Relaxed surfaces of Bi8In4TcNb3O28 (P1)

Miller indices refer to the conventional cell with roughly a = 7.5 Å, b = 7.6 Å, c = 10.7 Å, alpha = 90.0°, beta = 90.0°, gamma = 90.0°. A slab's termination, or an adsorbate's site, needn't be the most stable one. Unless it was free, the lattice is the bulk crystal's, which may come from another functional.

A (011) slab (16 Bi, 8 In, 6 Nb, 56 O and 2 Tc atoms, net moment 4 μB), relaxed in r2SCAN with the first 37 atoms held:
88
Lattice="7.5817 0 0 -0.0751 13.3006 0 0 0 27.0927" pbc="T T F"
O 7.431 0.465 11.232
O 0.063 6.606 11.165
O 5.302 9.505 11.323
O 2.497 9.832 11.298
O 1.449 2.913 11.354
O 6.196 3.145 11.415
O 3.999 0.204 11.468
Bi 7.3 8.843 11.955
Bi 5.83 5.178 12.134
Bi 2.135 5.791 12.129
Bi 1.985 11.77 12.084
Bi 5.83 12.396 12.148
Nb 0.034 2.094 12.377
Nb 3.83 8.777 12.534
Bi 3.486 2.1 12.583
O 0.066 11.024 12.583
O 3.882 4.636 12.882
O 6.302 1.02 13.431
O 1.567 1.284 13.375
O 2.395 7.755 13.387
O 5.289 7.93 13.407
O 7.487 3.542 13.741
O 3.678 10.303 13.662
O 3.814 1.658 14.746
O 2.321 12.173 14.961
O 6.058 5.554 15.138
O 1.25 5.657 15.098
O 0.02 8.629 15.144
O 5.158 12.129 15.134
Bi 7.197 10.804 15.374
In 1.95 0.967 15.484
In 5.681 1.04 15.482
Nb 0.065 4.293 15.49
Bi 4.064 4.739 15.519
In 1.886 7.691 15.51
In 5.736 7.671 15.503
Tc 3.644 11.074 15.518
O 3.895 5.651 7.834
O 7.442 12.005 7.791
O 1.269 1.257 8.645
O 3.748 10.723 8.564
O -0.022 4.148 8.773
O 6.047 1.199 8.873
O 2.36 7.8 8.865
O 5.111 7.866 8.988
Bi 0.308 6.342 9.085
Nb 0.01 13.172 9.098
Bi 4.146 0.218 9.218
Tc 3.805 6.651 9.181
In 1.963 9.977 9.227
In 1.8 3.186 9.285
In 5.718 3.285 9.309
In 5.554 10.046 9.253
O 3.774 2.516 9.375
O 2.172 5.342 9.818
O -0.029 9.33 9.751
O 1.416 11.993 10.008
O 5.824 12.089 9.953
O 5.227 5.301 10.06
O 3.599 7.095 11.218
O 3.848 6.837 16.137
O 1.402 2.996 16.177
O 6.04 3.155 16.175
O 2.341 9.635 16.157
O 7.543 0.243 16.252
O 5.296 9.732 16.275
O 0.057 10.841 17.443
O 2.393 0.872 17.583
O 4.96 1.321 17.626
O 3.747 4.398 17.637
O 0.019 4.727 17.586
O 3.341 11.515 17.579
O 1.636 7.472 17.685
O 6.509 7.691 17.773
Bi 1.998 9.73 18.21
Bi 1.887 2.849 18.274
Bi 5.79 3.178 18.328
Bi 0.123 13.028 18.317
Bi 5.763 9.642 18.38
Nb 3.979 13.119 18.482
Bi 3.401 6.545 18.647
O 7.548 1.955 18.692
Nb -0.023 6.266 18.714
O 3.856 8.746 18.773
O 5.711 12.359 18.821
O 6.233 5.797 19.785
O 1.521 6.007 19.764
O 3.369 0.105 20.054

A (011) slab (16 Bi, 8 In, 6 Nb, 56 O and 2 Tc atoms, net moment 4 μB), relaxed in r2SCAN with the first 32 atoms held:
88
Lattice="7.5817 0 0 -0.0751 13.3006 0 0 0 27.2434" pbc="T T F"
O 3.999 0.204 11.388
Bi 7.3 8.843 11.875
Bi 2.135 5.791 12.049
Bi 1.985 11.77 12.004
Bi 5.83 5.178 12.054
Bi 5.83 12.396 12.069
Nb 0.034 2.094 12.297
Bi 3.486 2.1 12.504
Nb 3.83 8.777 12.455
O 0.066 11.024 12.503
O 3.882 4.636 12.803
O 1.567 1.284 13.295
O 2.395 7.755 13.307
O 5.289 7.93 13.327
O 6.302 1.02 13.351
O 3.678 10.303 13.582
O 7.487 3.542 13.662
O 3.814 1.658 14.666
O 2.321 12.173 14.881
O 1.25 5.657 15.018
O 6.058 5.554 15.058
O 0.02 8.629 15.064
O 5.158 12.129 15.054
Bi 7.197 10.804 15.294
In 1.95 0.967 15.404
In 5.681 1.04 15.402
Nb 0.065 4.293 15.41
Bi 4.064 4.739 15.439
In 1.886 7.691 15.43
In 5.736 7.671 15.423
Tc 3.644 11.074 15.438
O 3.81 6.844 15.837
O -0.011 12.034 7.68
O 3.734 10.706 8.518
O 1.261 1.301 8.632
O 2.439 7.882 8.619
O 6.046 1.142 8.74
O -0.016 4.153 8.705
O 5.216 7.772 8.717
Bi 7.179 6.379 8.919
Nb 0.024 13.176 9.013
Bi 4.133 0.186 9.145
O 3.802 2.502 9.238
In 5.776 3.185 9.239
In 1.919 10.006 9.16
In 5.537 10.003 9.173
In 1.831 3.239 9.253
Tc 3.693 6.778 9.258
O -0.048 9.326 9.635
O 2.535 5.286 9.726
O 5.356 5.361 9.756
O 5.849 12.07 9.844
O 1.432 12.001 9.94
O 0.04 6.632 10.938
O 3.671 7.086 11.138
O 7.426 0.501 11.159
O 5.306 9.475 11.239
O 2.451 9.752 11.245
O 1.461 3.008 11.317
O 6.155 3.152 11.343
O 0.017 0.228 15.999
O 5.995 3.095 16.034
O 2.608 9.632 16.049
O 1.371 3.043 16.068
O 5.352 9.779 16.143
O 0.056 10.943 17.328
O 3.501 11.635 17.264
O 2.573 0.897 17.428
O 5.451 0.921 17.537
O 3.931 4.57 17.545
O 7.301 4.763 17.475
O 6.425 7.575 17.478
O 1.649 7.487 17.618
Bi 5.839 3.024 18.234
Bi 7.278 13.148 18.192
Bi 5.903 9.517 18.331
Bi 2.22 10.215 18.324
Bi 2.117 2.789 18.377
Nb 0.163 6.315 18.505
Bi 3.461 6.564 18.478
O 0.131 2.076 18.747
O 3.919 8.971 18.729
Nb 3.786 13.196 18.79
O 5.394 12.234 19.145
O 1.763 5.549 19.303
O 3.759 1.55 19.636
O 2.487 12.126 19.565
O 6.779 6.541 19.937

A (01-1) slab (16 Bi, 8 In, 6 Nb, 56 O and 2 Tc atoms, net moment 4 μB), relaxed in r2SCAN with the first 36 atoms held:
88
Lattice="7.5817 0 0 -0.0683 13.3302 0 0 0 26.0969" pbc="T T F"
Bi 1.992 1.253 10.791
Bi 5.765 7.89 10.863
Bi 7.136 11.16 10.996
Nb 0 4.432 11.167
Tc 3.583 11.116 11.299
Bi 5.837 1.404 11.402
Bi 2.07 8.103 11.438
Bi 3.999 4.556 11.596
O -0.002 9.285 11.878
O 2.259 12.012 12.144
O 3.931 2.42 12.215
O 5.993 5.191 12.233
O 5.096 11.834 12.162
O 1.185 5.263 12.317
O 7.363 2.729 12.38
O 3.484 9.469 12.449
O 6.233 0.848 13.648
O 3.745 4.895 13.711
O 2.33 7.583 13.712
O 1.499 0.99 13.876
O 5.224 7.624 13.883
O 7.486 11.42 13.879
Nb 7.547 2.204 14.3
In 5.671 5.564 14.349
Bi 7.235 9.299 14.251
In 1.813 12.229 14.292
Bi 3.417 2.011 14.376
In 1.821 5.564 14.371
Nb 3.765 8.732 14.385
In 5.544 12.255 14.36
O 1.381 3.443 14.725
O 5.237 10.118 14.66
O 3.677 13.157 14.693
O 6.127 3.464 14.965
O 2.432 10.252 14.96
O 7.537 6.226 15.129
O 6.56 5.461 7.25
O 2.471 12.117 7.516
O 0.152 2.649 7.571
O 3.784 9.254 7.602
O 3.919 4.181 7.75
O 1.393 8.011 7.726
O 5.276 12.094 7.712
Bi 7.336 0.498 7.819
O 5.354 1.318 7.947
Bi 3.433 7.02 7.873
In 5.79 3.479 8.035
O 1.654 5.531 8.126
In 2.051 3.449 8.16
Nb 0.039 6.578 8.196
In 5.602 10.048 8.192
In 1.89 10.114 8.181
Nb 3.806 13.161 8.25
O 7.522 10.742 8.604
O 2.669 1.446 8.697
O 6.311 8.001 8.698
O 0.078 0.579 9.921
O 7.389 6.024 10.014
O 3.772 7.169 9.99
O 3.729 12.757 10.038
O 1.412 3.397 10.247
O 5.995 3.469 10.173
O 2.208 9.997 10.228
O 5.29 9.999 10.312
O 7.408 1.38 16.037
O 3.675 8.032 16.124
O 2.485 5.528 16.421
O 7.411 9.534 16.42
O 1.379 12.389 16.4
O 3.679 2.686 16.549
O 5.297 5.61 16.473
O 5.787 12.248 16.471
Bi 5.743 3.524 17.127
Bi 7.158 6.645 17.208
Bi 1.85 10.452 17.153
Bi 4.136 0.027 17.385
Nb 0.06 0.128 17.634
Tc 3.587 6.673 17.64
Bi 2.153 3.763 17.691
Bi 5.899 10.445 17.726
O 0.012 4.673 17.762
O 3.757 11.402 18.055
O 5.111 7.368 18.294
O 5.971 0.739 18.369
O 2.286 7.439 18.402
O -0.04 11.618 18.445
O 1.325 1.045 18.456
O 3.735 5.037 18.579

A (010) slab (16 Bi, 8 In, 6 Nb, 56 O and 2 Tc atoms, net moment 4 μB), relaxed in r2SCAN with the first 37 atoms held:
88
Lattice="7.5817 0 0 -0.0717 10.8931 0 0 0 30.3777" pbc="T T F"
O -0.048 9.132 11.729
O 1.378 6.622 12.997
O 6.124 6.777 13.181
O 2.541 9.338 13.166
Bi 7.129 10.778 13.169
O 5.272 9.453 13.255
Tc 3.648 0.023 13.443
Nb 7.544 5.363 13.361
Bi 3.414 5.249 13.534
O 2.324 1.242 13.619
O 6.23 3.879 13.606
O 5.161 1.106 13.736
O 1.495 4.126 13.711
Bi 5.758 8.025 14.939
O 3.742 3.643 15.048
O -0.009 9.75 14.969
O 3.81 7.151 15.239
In 1.878 2.653 15.253
In 5.609 2.714 15.293
O 7.415 5.762 15.311
Bi 2.064 8.529 15.287
O 3.477 10.229 15.33
O 7.551 1.754 15.38
O 5.302 1.137 16.767
Bi 7.3 0.232 16.902
O 2.497 1.419 16.935
O 1.341 3.939 17.029
O 5.947 4.007 17.047
Nb -0.007 5.369 17.174
Nb 3.759 10.737 17.338
O 2.323 9.411 17.447
Bi 3.992 5.717 17.454
O 5.986 6.603 17.611
O 1.179 6.71 17.638
O 5.217 9.542 17.564
O 0.066 1.653 18.671
Bi 1.985 2.551 18.693
O 3.537 3.467 7.136
O 7.376 2.061 7.639
In 5.352 2.851 7.801
In 1.637 3.135 7.822
O 0.26 4.944 7.793
O 5.115 0.899 8.55
Bi 7.139 0.25 8.96
O 2.463 1.456 9.256
O 5.717 4.035 9.475
Nb -0.021 5.428 9.542
O 1.534 4 9.747
Bi 3.966 5.712 9.808
O 2.46 9.505 9.815
Nb 3.697 10.824 9.808
O 5.969 6.623 9.885
O 1.157 6.761 9.953
O 5.299 9.79 10.054
O 7.438 1.481 10.648
Bi 1.827 2.416 11.102
O 3.752 7.204 11.334
In 5.677 8.16 11.435
O 3.748 0.669 11.505
O 3.875 4.292 11.501
O 7.296 4.657 11.482
In 1.814 8.159 11.465
Bi 5.737 3.051 11.559
O 3.861 4.298 19.047
O 3.628 0.498 19.1
In 5.692 8.115 19.146
In 1.823 8.203 19.13
Bi 5.75 3.042 19.219
O 7.5 4.621 19.169
O 3.775 7.124 19.193
O 7.519 9.17 19.238
O 1.382 6.662 20.481
Bi 7.278 10.724 20.742
O 2.368 9.517 20.831
O 5.299 9.462 20.791
Nb 7.357 5.339 21.001
Tc 3.769 0.17 21.091
O 5.345 1.099 21.067
Bi 3.123 5.637 21.108
O 5.968 4.107 21.176
O 6.255 6.937 21.162
O 2.519 1.332 21.387
O 1.06 4.765 22.142
O 3.566 7.295 22.38
O -0.046 9.505 22.46
Bi 5.57 8.425 22.648
Bi 2.141 8.861 22.871
O 3.838 10.196 22.894

A (001) slab (8 Bi, 4 In, 3 Nb, 28 O and 1 Tc atoms, net moment 1.8 μB), relaxed in r2SCAN with the first 21 atoms held:
44
Lattice="7.5817 0 0 -0.0034 7.6577 0 0 0 26.6753" pbc="T T F"
Bi 2.21 5.789 10.992
In 1.965 1.991 11.376
In 5.815 1.974 11.388
Bi 5.905 5.442 11.496
O 3.889 1.838 12.303
O 3.957 5.744 12.37
O 6.271 3.687 12.749
O 1.329 0.486 12.805
O 6.136 0.46 12.912
O 1.524 3.503 12.904
Bi 4.142 0.304 13.799
O 7.562 5.819 13.759
Nb 0.143 0.025 14.147
Nb 0.109 3.87 14.162
Bi 3.561 4.043 14.276
O 7.507 1.999 14.839
O 4.074 2.042 15.188
O 1.642 4.223 15.398
O 6.093 7.56 15.51
O 6.377 4.118 15.646
O 1.488 7.542 15.578
O 2.307 3.93 7.522
O 5.196 4.25 7.646
O 3.916 1.838 8.254
Tc 3.698 3.885 8.541
Bi 7.282 3.624 8.822
Nb 3.941 0.179 9.031
O 3.55 5.887 9.062
O 0.201 5.279 9.959
O 5.37 0.253 10.129
O 5.437 3.742 10.148
O 2.508 0.366 10.16
O 2.74 3.717 10.286
O 0.095 2.191 10.44
O 3.894 5.31 16.2
Bi 5.987 1.902 16.506
In 1.973 5.773 16.812
In 5.822 5.852 16.755
Bi 2.121 1.398 17.052
O 0.14 5.611 17.826
O 0.205 1.454 17.917
O 2.24 7.341 18.229
O 5.649 7.311 18.267
Bi 7.538 7.292 19.119
